Relaxed crystal structures

KSrOsO4 (P4/nmm), relaxed in r2SCAN:
{"group": "P4/nmm", "origin": 2, "cell": {"a": 3.885, "c": 13.134}, "sites": [["K", "2c", 0.25, 0.25, 0.5946], ["Sr", "2c", 0.25, 0.25, 0.9001], ["Os", "2c", 0.25, 0.25, 0.2456], ["O", "2c", 0.25, 0.25, 0.0868], ["O", "2c", 0.25, 0.25, 0.3884], ["O", "4f", 0.75, 0.25, 0.2361]]}
